Relaxed point defects in MgGa2SiN4 (I-42m)

Each is one defect in a periodic cell, named by the atoms that it adds and removes. Nearby atoms may have rearranged, and its site needn't be the most stable one. Unless it was free, the lattice is the bulk crystal's, which may come from another functional.

Ga in place of one N atom (Ga21Mg10N39Si10, charge +2), loosely relaxed in r2SCAN:
80
Lattice="-4.5381 0 8.505 -9.0762 4.5381 0 -6.8072 -6.8072 -4.2525" pbc="T T T"
N -8.207 -5.543 -3.308
N -10.14 -3.514 -3.27
Ga -6.934 -4.33 -2.396
Ga -13.115 -2.487 -2.378
Ga -9.125 -2.247 -2.168
Ga -11.282 -4.616 -2.139
Ga -11.31 0.04 -2.131
Ga -15.213 -1.759 -1.59
N -7.854 -3.252 -1.074
N -10.322 -5.827 -1
N -12.264 -3.359 -0.989
N -10.361 -1.261 -1.034
N -5.823 -1.267 -1.044
N -12.361 1.268 -1.046
N -7.843 1.267 -0.998
Mg -9.043 -4.557 0.008
Si -11.303 -2.281 0.015
Si -6.828 -2.271 -0.037
Mg -13.59 0.002 -0.011
Mg -9.087 -0.021 0.006
Mg -4.578 -0.048 0.026
Si -6.834 2.24 0.013
Si -11.355 2.274 -0.013
Si -15.921 -2.472 0.376
N -10.319 -3.282 1.038
N -5.82 -3.306 0.963
N -12.362 -1.291 0.995
N -7.809 -1.276 1.014
N -3.285 -1.288 1.029
N -10.345 1.275 1.015
N -5.83 1.265 1.047
N -16.899 -1.298 1.13
N -7.829 3.334 1.091
N -14.884 -3.439 1.266
Ga -11.355 -4.534 2.122
Ga -9.066 -2.26 2.128
Ga -4.563 -2.287 2.108
Ga -15.866 0.034 2.139
Ga -11.358 0.007 2.102
Ga -6.821 -0.021 2.136
Ga -2.329 0.014 2.09
Ga -9.082 2.201 2.139
Ga -18.232 -2.288 2.181
Ga -13.579 -2.27 2.153
N -10.098 -5.526 3.241
N -12.623 -3.546 3.236
N -8.052 -3.523 3.216
N -14.582 -0.969 3.189
N -10.078 -0.971 3.186
N -5.542 -1.01 3.218
N -12.611 1.014 3.2
N -8.072 1.01 3.243
N -9.998 3.633 3.218
N -17.203 -3.539 3.277
Mg -15.823 -2.254 4.093
Mg -11.402 -6.763 4.209
Si -13.701 -4.537 4.196
Si -9.083 -4.502 4.214
Mg -11.359 -2.201 4.177
Si -13.608 0.024 4.238
Si -9.096 0.005 4.248
Mg -11.376 2.273 4.227
Mg -6.813 -2.25 4.259
Si -4.55 -0.012 4.26
Mg -6.819 2.255 4.292
N -10.065 -3.426 5.166
N -17.086 -0.969 5.221
N -12.629 -0.996 5.259
N -8.084 -0.985 5.264
N -14.611 1.023 5.261
N -10.134 1.004 5.257
N -5.543 0.993 5.289
N -12.611 3.523 5.276
Ga -9.084 -2.239 6.355
Ga -11.382 -0.012 6.374
Ga -6.827 -0.006 6.376
Ga -13.627 2.268 6.379
Ga -9.17 2.135 6.487
N -5.813 -1.269 7.473
N -7.87 1.199 7.503

Ga in place of one N atom (Ga21Mg10N39Si10, charge +4), relaxed in r2SCAN:
80
Lattice="-4.5381 0 8.505 -9.0762 4.5381 0 -6.8072 -6.8072 -4.2525" pbc="T T T"
N -7.975 -5.611 -3.163
N -10.027 -3.569 -3.202
Ga -6.927 -4.126 -2.29
Ga -13.222 -2.382 -2.284
Ga -11.298 -4.577 -2.119
Ga -9.112 -2.205 -2.128
Ga -11.306 0.056 -2.122
Ga -15.577 -1.965 -2.001
N -10.326 -5.796 -0.977
N -12.291 -3.317 -0.987
N -7.856 -3.214 -0.985
N -5.804 -1.259 -1.019
N -10.36 -1.244 -1.025
N -12.356 1.271 -1.034
N -7.821 1.287 -0.996
Mg -9.074 -4.516 0.036
Si -11.313 -2.254 0.021
Si -6.798 -2.231 0.027
Mg -9.069 -0.015 0.001
Mg -4.573 -0.012 0.036
Mg -13.566 0.052 0.019
Si -11.348 2.269 -0.013
Si -6.813 2.267 0.003
Si -16.055 -2.478 0.344
N -5.807 -3.295 1
N -10.321 -3.241 1.046
N -12.379 -1.278 1.002
N -3.281 -1.281 1.028
N -7.791 -1.241 1.045
N -10.351 1.259 1.009
N -14.854 -3.326 1.125
N -16.887 -1.246 1.086
N -5.829 1.308 1.061
N -7.883 3.368 1.067
Ga -11.32 -4.504 2.113
Ga -4.553 -2.283 2.138
Ga -9.049 -2.237 2.139
Ga -11.359 0.002 2.111
Ga -2.418 -0.018 2.137
Ga -9.073 2.106 2.117
Ga -18.184 -2.277 2.19
Ga -13.569 -2.255 2.177
Ga -15.847 0.042 2.178
Ga -6.794 -0.003 2.156
N -10.055 -5.504 3.228
N -8.048 -3.507 3.233
N -14.586 -0.996 3.225
N -10.065 -0.955 3.201
N -5.52 -0.996 3.238
N -12.607 1.002 3.213
N -10.016 3.578 3.218
N -17.142 -3.516 3.283
N -12.574 -3.547 3.269
N -8.047 1.013 3.262
Si -13.593 -4.547 4.249
Si -9.046 -4.508 4.228
Mg -15.786 -2.274 4.21
Mg -11.32 -2.18 4.19
Mg -6.795 -2.244 4.268
Si -13.598 0.01 4.254
Si -9.078 0.012 4.264
Si -4.538 -0.004 4.285
Mg -11.391 2.217 4.276
Mg -6.783 2.25 4.282
N -10.036 -3.467 5.246
N -17.078 -0.966 5.239
N -12.598 -0.993 5.284
N -8.075 -0.986 5.27
N -14.602 1.014 5.261
N -10.078 1.026 5.297
N -5.522 1.005 5.317
N -12.583 3.538 5.298
Ga -9.046 -2.213 6.395
Ga -11.349 0.005 6.399
Ga -6.823 -0.011 6.358
Ga -13.614 2.244 6.364
Ga -9.089 2.178 6.491
N -5.834 -1.301 7.434
N -7.786 1.217 7.545
Mg -4.573 -0.004 8.205

Ga in place of one N atom (Ga21Mg10N39Si10, charge -2), loosely relaxed in r2SCAN:
80
Lattice="-4.5381 0 8.505 -9.0762 4.5381 0 -6.8072 -6.8072 -4.2525" pbc="T T T"
Mg -15.83 -2.209 -4.076
N -8.169 -5.513 -3.266
N -10.125 -3.521 -3.289
Ga -6.882 -4.38 -2.237
Ga -13.469 -2.359 -2.243
Ga -9.146 -2.239 -2.175
Ga -11.401 -0.014 -2.159
Ga -11.301 -4.588 -2.15
N -7.821 1.19 -1.07
N -12.261 1.354 -1.06
N -10.319 -5.834 -1.011
N -12.237 -3.359 -1.031
N -7.905 -3.154 -1.04
N -5.804 -1.283 -1.047
N -10.376 -1.244 -1.048
Ga -14.721 -1.111 -0.944
Mg -9.022 -4.569 -0.012
Mg -13.625 -4.484 -0.002
Si -11.314 -2.289 -0.007
Si -6.832 -2.239 -0.009
Mg -4.531 -0.059 -0.007
Mg -9.106 -0.008 -0.019
Si -6.82 2.171 -0.019
Si -11.289 2.32 -0.003
Si -16.002 -2.379 0.135
Mg -13.356 0.257 0.272
N -10.305 -3.297 1.024
N -3.255 -1.266 1.032
N -7.83 -1.22 1.02
N -5.782 1.202 1.011
N -10.322 1.28 1.02
N -7.801 3.15 0.98
N -14.955 -3.393 1.14
N -5.824 -3.152 1.087
N -12.224 -1.288 1.104
N -17.009 -1.344 1.157
Ga -13.644 -2.254 2.036
Ga -11.348 -4.536 2.131
Ga -9.061 -2.27 2.112
Ga -15.874 -0.019 2.053
Ga -6.816 0.002 2.141
Ga -18.249 -2.31 2.215
Ga -4.543 -2.193 2.172
Ga -11.268 0.019 2.165
Ga -2.238 0 2.151
Ga -9.065 2.281 2.163
N -12.657 -3.544 3.183
N -8.051 -3.529 3.171
N -14.6 -0.992 3.167
N -10.029 -0.987 3.228
N -12.619 1.007 3.2
N -10.127 -5.538 3.266
N -5.555 -0.975 3.266
N -8.056 1.013 3.255
N -10.179 3.424 3.28
Mg -15.875 -2.289 4.105
Mg -11.378 -2.243 4.131
Si -13.666 -4.543 4.203
Si -9.066 -4.517 4.202
Mg -6.815 -2.286 4.236
Si -13.634 -0.001 4.213
Si -9.045 -0.008 4.269
Si -4.541 0.014 4.276
Mg -11.403 2.218 4.315
N -10.068 -3.417 5.113
N -17.054 -1.002 5.105
N -12.633 -1.021 5.213
N -8.039 -1.003 5.288
N -10.106 0.946 5.272
N -14.62 1 5.258
N -5.545 1.026 5.275
N -12.653 3.514 5.299
Ga -11.366 -0.071 6.343
Ga -9.085 -2.303 6.354
Ga -6.773 0 6.391
Ga -9.126 2.168 6.421
Ga -13.638 2.252 6.397
N -5.728 -1.204 7.529
N -7.843 1.205 7.483
N -10.388 3.197 7.487

Ga in place of one N atom (Ga21Mg10N39Si10, charge +3, atomic moments summing to 0.7 μB), loosely relaxed in r2SCAN:
80
Lattice="-4.5381 0 8.505 -9.0762 4.5381 0 -6.8072 -6.8072 -4.2525" pbc="T T T"
N -8.092 -5.572 -3.227
N -10.08 -3.535 -3.229
Ga -6.921 -4.216 -2.343
Ga -13.137 -2.435 -2.348
Ga -11.284 -4.596 -2.121
Ga -9.113 -2.221 -2.14
Ga -11.3 0.055 -2.12
Ga -15.387 -1.892 -1.809
N -10.318 -5.81 -0.982
N -12.278 -3.334 -0.982
N -7.844 -3.234 -1.027
N -5.807 -1.256 -1.026
N -10.356 -1.249 -1.023
N -12.358 1.269 -1.032
N -7.83 1.283 -0.989
Mg -13.607 -4.551 0.041
Mg -9.054 -4.534 0.03
Si -11.305 -2.263 0.023
Si -6.805 -2.248 -0.001
Mg -13.592 0.012 -0.009
Mg -9.073 -0.015 0.01
Mg -4.571 -0.024 0.041
Si -11.352 2.273 -0.007
Si -6.822 2.258 0.016
Si -15.955 -2.434 0.344
N -10.317 -3.257 1.047
N -5.807 -3.298 0.984
N -12.37 -1.281 1.001
N -7.794 -1.257 1.033
N -3.279 -1.281 1.036
N -10.346 1.267 1.014
N -16.893 -1.268 1.12
N -5.829 1.293 1.063
N -7.855 3.362 1.097
N -14.866 -3.376 1.204
Ga -11.333 -4.515 2.125
Ga -4.552 -2.284 2.127
Ga -9.052 -2.244 2.138
Ga -11.359 0.009 2.111
Ga -2.364 -0.001 2.12
Ga -9.08 2.149 2.135
Ga -18.201 -2.275 2.191
Ga -13.568 -2.261 2.171
Ga -15.852 0.042 2.163
Ga -6.805 -0.01 2.153
N -10.074 -5.511 3.245
N -8.045 -3.508 3.228
N -14.573 -0.974 3.209
N -10.068 -0.958 3.197
N -5.526 -0.999 3.233
N -12.6 1.016 3.216
N -10.001 3.605 3.219
N -17.17 -3.521 3.293
N -12.592 -3.542 3.265
N -8.055 1.014 3.259
Mg -15.788 -2.259 4.146
Si -13.64 -4.541 4.236
Si -9.056 -4.499 4.224
Mg -11.333 -2.181 4.19
Mg -6.799 -2.243 4.269
Si -13.595 0.024 4.252
Si -9.084 0.013 4.262
Si -4.539 -0.005 4.28
Mg -11.373 2.257 4.258
N -10.04 -3.438 5.211
N -17.066 -0.958 5.226
N -12.609 -0.989 5.28
N -8.074 -0.979 5.273
N -14.6 1.024 5.267
N -10.101 1.021 5.285
N -5.528 1.005 5.309
N -12.593 3.536 5.296
Ga -9.057 -2.22 6.384
Ga -11.36 0.005 6.394
Ga -6.821 -0.001 6.374
Ga -13.617 2.262 6.377
Ga -9.122 2.168 6.492
N -5.824 -1.283 7.458
N -7.823 1.214 7.534
Mg -4.59 0.023 8.336

Ga in place of one N atom (Ga21Mg10N39Si10, charge +1, atomic moments summing to 0.7 μB), loosely relaxed in r2SCAN:
80
Lattice="-4.5381 0 8.505 -9.0762 4.5381 0 -6.8072 -6.8072 -4.2525" pbc="T T T"
Mg -15.903 -2.267 -4.206
N -8.15 -5.536 -3.276
N -10.123 -3.534 -3.278
Ga -6.953 -4.269 -2.393
Ga -13.347 -2.428 -2.409
Ga -11.318 -4.599 -2.156
Ga -9.146 -2.244 -2.176
Ga -11.344 0.006 -2.166
Ga -15.034 -1.425 -1.26
N -12.306 -3.332 -1.055
N -7.88 -3.223 -1.058
N -5.812 -1.284 -1.05
N -7.829 1.199 -1.061
N -10.327 -5.824 -1.013
N -10.374 -1.258 -1.046
N -12.345 1.272 -1.049
Mg -9.06 -4.564 0.016
Mg -13.631 -4.526 0.015
Si -11.338 -2.291 -0.025
Si -6.834 -2.257 -0.029
Mg -4.547 -0.064 0.014
Mg -9.095 -0.02 -0.012
Si -6.823 2.167 -0.03
Si -11.332 2.275 -0.01
Mg -13.512 0.108 0.138
Si -15.995 -2.392 0.406
N -10.345 -3.284 1.016
N -5.838 -3.268 1.005
N -12.348 -1.297 1.01
N -7.82 -1.262 1.01
N -3.258 -1.284 1.04
N -5.802 1.21 1.014
N -10.334 1.272 1.019
N -7.816 3.187 0.96
N -14.911 -3.411 1.228
N -17.01 -1.301 1.23
Ga -11.358 -4.547 2.12
Ga -13.599 -2.282 2.138
Ga -9.081 -2.262 2.101
Ga -4.553 -2.257 2.132
Ga -15.897 0.024 2.15
Ga -11.331 0.009 2.111
Ga -6.816 -0.016 2.129
Ga -2.279 0.014 2.126
Ga -9.048 2.245 2.127
Ga -18.275 -2.321 2.238
N -17.19 -3.597 3.248
N -12.624 -3.553 3.227
N -8.079 -3.504 3.203
N -14.591 -0.981 3.178
N -10.065 -0.977 3.184
N -5.546 -1.006 3.228
N -12.608 1.009 3.198
N -8.062 1.01 3.235
N -9.985 3.619 3.245
N -10.137 -5.535 3.275
Mg -15.846 -2.286 4.102
Mg -11.356 -2.21 4.145
Si -13.673 -4.551 4.206
Si -9.08 -4.513 4.205
Mg -6.816 -2.261 4.246
Si -13.615 0.01 4.224
Si -9.075 0 4.238
Mg -11.356 2.269 4.238
Si -4.546 -0.007 4.257
N -17.061 -0.986 5.139
N -10.063 -3.423 5.16
N -12.631 -1.021 5.23
N -14.62 1.006 5.248
N -10.114 0.979 5.249
N -8.068 -0.992 5.262
N -5.547 1.002 5.271
N -12.625 3.512 5.276
Ga -9.073 -2.249 6.349
Ga -11.371 -0.045 6.34
Ga -6.8 -0.012 6.37
Ga -13.625 2.243 6.372
Ga -9.139 2.127 6.461
N -5.792 -1.27 7.476
N -7.837 1.188 7.5

Ga in place of one N atom (Ga21Mg10N39Si10, charge -1, atomic moments summing to 0.6 μB), loosely relaxed in r2SCAN:
80
Lattice="-4.5381 0 8.505 -9.0762 4.5381 0 -6.8072 -6.8072 -4.2525" pbc="T T T"
Mg -15.851 -2.23 -4.123
N -8.143 -5.519 -3.252
N -10.114 -3.526 -3.283
Ga -6.902 -4.321 -2.257
Ga -13.405 -2.381 -2.271
Ga -11.29 -4.599 -2.15
Ga -9.151 -2.23 -2.174
Ga -11.377 -0.004 -2.169
N -7.822 1.198 -1.057
N -12.29 1.331 -1.064
N -10.311 -5.836 -1.008
N -12.23 -3.367 -1.036
N -7.914 -3.151 -1.039
N -5.805 -1.281 -1.043
Ga -14.782 -1.178 -1.036
N -10.379 -1.238 -1.043
Mg -9.031 -4.562 -0.002
Mg -13.62 -4.493 0.001
Si -11.317 -2.294 -0.013
Si -6.838 -2.24 -0.013
Mg -4.533 -0.056 0.002
Mg -9.098 -0.01 -0.011
Si -6.819 2.179 -0.013
Si -11.302 2.307 -0.008
Si -16.003 -2.387 0.21
Mg -13.384 0.237 0.241
N -10.313 -3.284 1.03
N -3.256 -1.273 1.033
N -7.82 -1.228 1.027
N -5.784 1.209 1.016
N -10.328 1.277 1.019
N -7.799 3.175 0.987
N -5.834 -3.206 1.053
N -12.284 -1.294 1.062
N -14.939 -3.395 1.166
N -17.006 -1.331 1.178
Ga -11.343 -4.539 2.13
Ga -13.629 -2.278 2.085
Ga -9.063 -2.263 2.116
Ga -15.896 -0.008 2.099
Ga -11.29 0.013 2.144
Ga -6.812 0.005 2.142
Ga -18.25 -2.312 2.225
Ga -4.55 -2.213 2.157
Ga -2.241 -0.003 2.15
Ga -9.062 2.277 2.157
N -17.19 -3.604 3.242
N -12.638 -3.549 3.202
N -8.058 -3.514 3.189
N -14.596 -0.989 3.169
N -10.044 -0.978 3.213
N -12.618 1.007 3.192
N -10.125 -5.535 3.273
N -5.548 -0.984 3.253
N -8.057 1.017 3.25
N -10.134 3.464 3.284
Mg -15.863 -2.292 4.11
Mg -11.37 -2.231 4.143
Si -13.653 -4.549 4.216
Si -9.068 -4.513 4.211
Mg -6.813 -2.272 4.243
Si -13.627 0.004 4.214
Si -9.055 0.002 4.259
Si -4.536 0.007 4.272
Mg -11.39 2.231 4.293
N -10.065 -3.408 5.126
N -17.044 -0.995 5.109
N -12.632 -1.014 5.219
N -8.046 -0.99 5.278
N -14.616 1.007 5.253
N -10.107 0.958 5.272
N -5.54 1.02 5.274
N -12.642 3.513 5.297
Ga -9.081 -2.273 6.346
Ga -11.368 -0.057 6.349
Ga -6.778 0.002 6.385
Ga -9.124 2.16 6.439
Ga -13.629 2.25 6.392
N -5.748 -1.224 7.512
N -7.832 1.202 7.497

Ga in place of one Mg atom (Ga21Mg9N40Si10, charge +1), relaxed in r2SCAN:
80
Lattice="-4.5381 0 8.505 -9.0762 4.5381 0 -6.8072 -6.8072 -4.2525" pbc="T T T"
N -8.015 -5.596 -3.263
N -10.048 -3.568 -3.224
Ga -11.347 -4.539 -2.131
Ga -6.786 -4.534 -2.104
Ga -13.61 -2.252 -2.106
Ga -9.068 -2.272 -2.128
Ga -11.333 0.002 -2.126
N -10.337 -5.804 -1.035
N -12.353 -3.276 -1.033
N -7.809 -3.283 -1.027
N -14.874 -1.263 -1.008
N -10.339 -1.274 -1.029
N -5.803 -1.266 -1.019
N -12.316 1.295 -1.032
N -7.819 1.27 -1.029
Mg -13.616 -4.536 -0.001
Mg -9.076 -4.539 -0.002
Si -15.882 -2.269 0.011
Si -11.345 -2.273 -0.004
Si -6.806 -2.275 0.002
Mg -13.595 0.015 0.003
Mg -9.076 -0.006 -0.002
Mg -4.552 0.009 0.011
Si -11.333 2.279 0.019
Si -6.819 2.278 -0.022
Ga -9.075 4.537 0.002
N -14.877 -3.273 1.031
N -10.346 -3.286 1.021
N -5.804 -3.279 1.027
N -16.897 -1.268 1.028
N -12.344 -1.267 1.02
N -7.816 -1.275 1.023
N -3.269 -1.258 1.023
N -10.334 1.269 1.026
N -5.836 1.293 1.028
N -7.865 3.329 0.989
Ga -11.359 -4.538 2.108
Ga -18.147 -2.287 2.11
Ga -13.61 -2.264 2.126
Ga -9.084 -2.276 2.122
Ga -4.538 -2.274 2.126
Ga -15.882 -0.012 2.127
Ga -11.342 -0.006 2.128
Ga -6.818 -0.003 2.122
Ga -2.273 -0.018 2.142
Ga -9.09 2.264 2.143
N -8.103 -3.571 3.22
N -17.148 -3.529 3.231
N -12.6 -3.542 3.226
N -14.617 -1.009 3.236
N -10.074 -1.008 3.229
N -5.545 -1.004 3.217
N -12.607 1.002 3.226
N -8.072 1.01 3.225
N -10.077 3.535 3.236
N -10.132 -5.599 3.268
Si -13.602 -4.55 4.23
Mg -6.819 -2.283 4.227
Si -9.074 0 4.25
Si -4.539 -0.003 4.238
Si -9.082 -4.549 4.275
Mg -15.868 -2.281 4.264
Mg -11.342 -2.268 4.256
Si -13.611 0 4.25
Mg -11.342 2.259 4.254
N -10.078 -3.539 5.286
N -17.147 -1.011 5.283
N -12.61 -1.003 5.277
N -8.06 -1.008 5.27
N -14.621 1.012 5.271
N -10.075 1 5.28
N -5.54 1.002 5.265
N -12.61 3.535 5.265
Ga -9.071 -2.258 6.381
Ga -11.342 -0.004 6.378
Ga -6.81 0.011 6.356
Ga -13.6 2.263 6.354
Ga -9.074 2.266 6.377
N -5.746 -1.211 7.516
N -7.806 1.253 7.48

Ga in place of one Si atom (Ga21Mg10N40Si9, charge -1), relaxed in r2SCAN:
80
Lattice="-4.5381 0 8.505 -9.0762 4.5381 0 -6.8072 -6.8072 -4.2525" pbc="T T T"
Mg -15.89 -2.271 -4.216
N -8.083 -5.54 -3.218
N -10.088 -3.532 -3.239
Ga -13.601 -2.254 -2.161
Ga -11.347 -4.541 -2.136
Ga -6.788 -4.527 -2.15
Ga -9.081 -2.274 -2.138
Ga -11.346 -0.009 -2.146
N -14.788 -1.182 -1.133
N -10.346 -5.81 -1.036
N -12.348 -3.274 -1.04
N -7.815 -3.272 -1.036
N -10.347 -1.274 -1.035
N -5.808 -1.272 -1.029
N -12.345 1.261 -1.05
N -7.811 1.252 -1.028
Mg -9.083 -4.539 -0.004
Ga -15.883 -2.271 -0.006
Si -11.354 -2.272 -0.007
Si -6.809 -2.28 -0.006
Mg -13.611 0.002 -0.008
Mg -9.077 -0.017 -0.019
Mg -4.547 -0.012 -0.005
Si -11.351 2.258 -0.018
Si -6.807 2.258 -0.005
N -10.351 -3.27 1.024
N -5.808 -3.276 1.025
N -12.351 -1.268 1.024
N -7.813 -1.271 1.016
N -3.299 -1.285 0.987
N -10.348 1.233 0.978
N -5.805 1.252 1.02
N -7.805 3.256 1.014
N -14.79 -3.364 1.121
N -16.978 -1.18 1.124
Ga -11.347 -4.537 2.142
Ga -13.603 -2.287 2.142
Ga -9.079 -2.268 2.126
Ga -4.537 -2.275 2.119
Ga -15.902 0.01 2.144
Ga -11.347 0.003 2.113
Ga -6.809 -0.01 2.124
Ga -2.283 -0.027 2.104
Ga -9.097 2.253 2.097
Ga -18.165 -2.25 2.153
N -10.168 3.438 3.124
N -17.155 -3.551 3.23
N -8.073 -3.497 3.25
N -14.605 -0.995 3.229
N -10.08 -0.991 3.223
N -5.537 -1.008 3.23
N -12.607 1.004 3.226
N -8.071 0.999 3.215
N -10.106 -5.535 3.267
N -12.59 -3.536 3.263
Si -9.076 -4.52 4.248
Mg -15.877 -2.273 4.211
Mg -11.339 -2.255 4.249
Si -13.61 0.004 4.247
Si -9.073 0.008 4.249
Mg -6.802 2.266 4.245
Si -13.61 -4.544 4.261
Mg -6.801 -2.259 4.267
Si -4.532 -0.001 4.254
Mg -11.345 2.268 4.26
N -17.121 -0.999 5.228
N -10.074 -3.5 5.253
N -12.611 -1.001 5.275
N -8.066 -0.989 5.28
N -14.609 1.008 5.276
N -10.076 1 5.283
N -5.534 1.004 5.277
N -12.611 3.535 5.286
Ga -9.074 -2.267 6.369
Ga -11.342 -0.003 6.374
Ga -6.8 0.01 6.388
Ga -13.61 2.272 6.385
Ga -9.057 2.256 6.397
N -5.799 -1.265 7.485
N -7.805 1.24 7.514

Si in place of one N atom (Ga20Mg10N39Si11, charge +1), loosely relaxed in r2SCAN:
80
Lattice="-4.5381 0 8.505 -9.0762 4.5381 0 -6.8072 -6.8072 -4.2525" pbc="T T T"
Mg -6.824 -6.805 -4.218
N -8.152 -5.519 -3.302
N -10.109 -3.517 -3.275
Ga -6.959 -4.314 -2.282
Ga -13.39 -2.432 -2.303
Ga -11.294 -4.585 -2.151
Ga -9.138 -2.226 -2.165
Ga -11.345 0.01 -2.147
Si -15.201 -1.594 -1.33
N -7.809 1.199 -1.065
N -10.299 -5.816 -1.003
N -12.263 -3.349 -1.032
N -7.895 -3.185 -1.033
N -5.806 -1.267 -1.04
N -10.366 -1.244 -1.03
N -12.353 1.268 -1.026
Mg -13.605 -4.511 0.033
Mg -9.047 -4.541 0.034
Si -11.323 -2.287 -0.011
Si -6.833 -2.24 -0.015
Mg -4.531 -0.055 0.014
Mg -9.078 -0.014 -0.004
Si -6.796 2.17 -0.038
Si -11.329 2.271 -0.005
Mg -13.592 0.035 0.054
Si -15.935 -2.313 0.476
N -7.794 3.179 0.929
N -10.329 -3.268 1.042
N -5.832 -3.267 1.006
N -12.351 -1.281 1.004
N -7.807 -1.246 1.038
N -5.778 1.22 1.018
N -10.325 1.281 1.036
N -3.242 -1.278 1.052
N -14.877 -3.377 1.243
N -16.993 -1.265 1.265
Ga -11.341 -4.535 2.136
Ga -9.069 -2.251 2.129
Ga -4.548 -2.263 2.127
Ga -11.338 0.009 2.111
Ga -6.793 -0.001 2.14
Ga -2.281 0.06 2.089
Ga -8.997 2.238 2.091
Ga -13.569 -2.252 2.168
Ga -15.887 0.064 2.193
Ga -18.26 -2.309 2.262
N -17.165 -3.586 3.245
N -12.607 -3.536 3.23
N -14.588 -0.967 3.203
N -10.067 -0.97 3.202
N -5.529 -1 3.237
N -12.597 1.024 3.21
N -8.045 1.028 3.248
N -9.811 3.794 3.164
N -10.128 -5.528 3.292
N -8.08 -3.493 3.252
Mg -15.859 -2.266 4.144
Si -13.665 -4.528 4.199
Mg -11.335 -2.227 4.189
Si -13.602 0.023 4.241
Si -9.067 0.014 4.239
Mg -11.337 2.291 4.22
Si -9.083 -4.517 4.253
Mg -6.806 -2.243 4.271
Si -4.524 0.001 4.261
N -10.074 -3.454 5.225
N -17.084 -0.997 5.196
N -12.617 -1.013 5.235
N -10.1 1.015 5.235
N -8.072 -0.979 5.274
N -14.614 1.013 5.263
N -5.524 1.004 5.283
N -12.59 3.523 5.276
Ga -11.354 -0.032 6.334
Ga -9.072 -2.248 6.367
Ga -6.79 -0.004 6.375
Ga -13.605 2.246 6.376
Ga -9.123 2.149 6.459
N -5.789 -1.274 7.475
N -7.829 1.206 7.492

Si in place of one N atom (Ga20Mg10N39Si11, charge +3), loosely relaxed in r2SCAN:
80
Lattice="-4.5381 0 8.505 -9.0762 4.5381 0 -6.8072 -6.8072 -4.2525" pbc="T T T"
N -8.201 -5.552 -3.318
N -10.119 -3.507 -3.251
Ga -6.894 -4.437 -2.336
Ga -13.06 -2.385 -2.249
Ga -11.274 -4.591 -2.123
Ga -9.087 -2.257 -2.148
Ga -11.277 0.064 -2.11
Si -15.346 -2.093 -1.806
N -7.811 -3.288 -1.066
N -10.315 -5.811 -0.989
N -10.342 -1.266 -1.028
N -5.824 -1.248 -1.03
N -12.355 1.27 -1.035
N -7.845 1.319 -0.958
N -12.241 -3.364 -0.941
Mg -9.031 -4.545 0.02
Si -11.276 -2.271 0.043
Si -6.814 -2.274 -0.028
Mg -13.579 0.008 -0.008
Mg -9.073 -0.025 0.002
Mg -4.595 -0.016 0.035
Si -11.36 2.281 -0.011
Si -6.824 2.291 0.034
Si -15.838 -2.401 0.338
N -5.803 -3.302 0.973
N -12.356 -1.283 0.999
N -7.798 -1.275 1.023
N -3.295 -1.281 1.026
N -10.356 1.262 1.013
N -10.293 -3.269 1.058
N -16.846 -1.272 1.101
N -5.852 1.319 1.08
N -14.857 -3.4 1.246
N -7.881 3.451 1.191
Ga -11.337 -4.51 2.129
Ga -4.559 -2.284 2.12
Ga -11.366 -0.003 2.124
Ga -6.812 -0.022 2.146
Ga -2.38 0.045 2.052
Ga -9.09 2.099 2.132
Ga -18.189 -2.257 2.168
Ga -13.556 -2.252 2.179
Ga -9.049 -2.251 2.154
Ga -15.846 0.054 2.163
N -9.924 3.711 3.133
N -10.062 -5.508 3.236
N -8.037 -3.511 3.244
N -14.566 -0.957 3.212
N -10.082 -0.974 3.213
N -5.532 -0.998 3.23
N -12.597 1.028 3.214
N -17.194 -3.492 3.305
N -12.605 -3.534 3.253
N -8.063 1.004 3.266
Mg -15.804 -2.23 4.137
Si -13.694 -4.519 4.199
Si -9.064 -4.495 4.238
Mg -11.342 -2.217 4.24
Mg -11.366 2.295 4.222
Mg -6.803 -2.236 4.284
Si -13.589 0.036 4.259
Si -9.103 0.006 4.273
Si -4.54 0 4.272
Mg -6.801 2.251 4.311
N -10.06 -3.476 5.234
N -12.612 -0.978 5.291
N -8.095 -0.983 5.282
N -17.066 -0.946 5.252
N -14.589 1.041 5.276
N -10.127 1.042 5.265
N -5.53 0.995 5.316
N -12.579 3.546 5.279
Ga -9.086 -2.239 6.382
Ga -11.373 0.024 6.397
Ga -6.845 0.006 6.381
Ga -13.612 2.293 6.379
Ga -9.163 2.183 6.488
N -5.824 -1.269 7.466
N -7.876 1.227 7.506
Mg -4.627 0.087 8.34
